Relaxed surfaces of CZr2H2 (P-3m1)

Miller indices refer to the conventional cell with roughly a = 3.5 Å, c = 5.5 Å. A slab's termination, or an adsorbate's site, needn't be the most stable one. Unless it was free, the lattice is the bulk crystal's, which may come from another functional.

A (0001) slab (3 C, 6 H and 6 Zr atoms), relaxed in r2SCAN:
15
Lattice="3.3557 0 0 -1.6778 2.9061 0 0 0 30.2286" pbc="T T F"
H 0 1.937 7.365
Zr 1.678 0.969 8.37
C 0 0 9.604
Zr 0 1.937 10.882
H 1.678 0.969 11.747
H 0 1.937 12.985
Zr 1.678 0.969 13.839
C 0 0 15.114
Zr 0 1.937 16.389
H 1.678 0.969 17.244
H 0 1.937 18.482
Zr 1.678 0.969 19.346
C 0 0 20.625
Zr 0 1.937 21.859
H 1.678 0.969 22.863
